Relaxed crystal structures

TlAs2O6 (P-31m), relaxed in r2SCAN+rVV10:
{"group": "P-31m", "cell": {"a": 4.857, "c": 11.042}, "sites": [["Tl", "1a", 0, 0, 0], ["Tl", "1b", 0, 0, 0.5], ["As", "4h", "1/3", "2/3", 0.2211], ["O", "6k", 0.3753, 0, 0.1227], ["O", "6k", 0.3798, 0, 0.6916]]}

CaAs2O6 (P-31m), relaxed in PBEsol:
{"group": "P-31m", "cell": {"a": 4.854, "c": 5.081}, "sites": [["Ca", "1a", 0, 0, 0], ["As", "2d", "1/3", "2/3", 0.5], ["O", "6k", 0.3765, 0, 0.2956]]}

MnV2O6 (C2/m), relaxed in r2SCAN+rVV10:
{"group": "C2/m", "cell": {"a": 9.259, "b": 3.492, "c": 6.616, "beta": 113.53}, "sites": [["Mn", "2a", 0, 0, 0], ["V", "4i", 0.3134, 0.5, 0.3529], ["O", "4i", 0.1547, 0.5, 0.1108], ["O", "4i", 0.4712, 0.5, 0.2869], ["O", "4i", 0.192, 0.5, 0.5641]]}

Ni2MnO6 (P-31m), relaxed in r2SCAN+rVV10:
{"group": "P-31m", "cell": {"a": 4.839, "c": 4.393}, "sites": [["Mn", "1a", 0, 0, 0], ["Ni", "2c", "1/3", "2/3", 0], ["O", "6k", 0.3372, 0, 0.2157]]}

Ni2CoO6 (P-31m), relaxed in r2SCAN+rVV10:
{"group": "P-31m", "cell": {"a": 4.817, "c": 4.305}, "sites": [["Co", "1a", 0, 0, 0], ["Ni", "2c", "1/3", "2/3", 0], ["O", "6k", 0.3336, 0, 0.2165]]}

Ni2PdO6 (P-31m), relaxed in r2SCAN+rVV10:
{"group": "P-31m", "cell": {"a": 4.964, "c": 4.302}, "sites": [["Pd", "1a", 0, 0, 0], ["Ni", "2c", "1/3", "2/3", 0], ["O", "6k", 0.3497, 0, 0.2209]]}

Ni2PtO6 (P-31m), relaxed in r2SCAN+rVV10:
{"group": "P-31m", "cell": {"a": 5.013, "c": 4.274}, "sites": [["Pt", "1a", 0, 0, 0], ["Ni", "2c", "1/3", "2/3", 0], ["O", "6k", 0.3495, 0, 0.2197]]}

TiSi2O6 (P-1), relaxed in r2SCAN+rVV10:
{"group": "P-1", "cell": {"a": 5.233, "b": 5.263, "c": 9.373, "alpha": 95.99, "beta": 99.63, "gamma": 59.9}, "sites": [["Ti", "2i", 0.3008, 0.3497, 0.0003], ["Si", "2i", 0.7404, 0.9936, 0.2981], ["Si", "2i", 0.4257, 0.6515, 0.299], ["O", "2i", 0.6483, -0.0006, 0.1212], ["O", "2i", 0.4195, 0.6137, 0.1218], ["O", "2i", 0.032, 0.3962, 0.1173], ["O", "2i", 0.6277, 0.7998, 0.3624], ["O", "2i", 0.5739, 0.3261, 0.3618], ["O", "2i", 0.0941, 0.8561, 0.3399]]}

NpB2O6 (C2), relaxed in r2SCAN+rVV10:
{"group": "C2", "cell": {"a": 12.517, "b": 4.152, "c": 5.551, "beta": 129.01}, "sites": [["Np", "2a", 0, 0, 0], ["B", "4c", 0.1988, 0.4059, 0.9988], ["O", "4c", 0.1134, 0.0048, 0.4058], ["O", "4c", 0.0946, 0.5167, 0.9816], ["O", "4c", 0.2148, 0.0749, 0.0286]]}
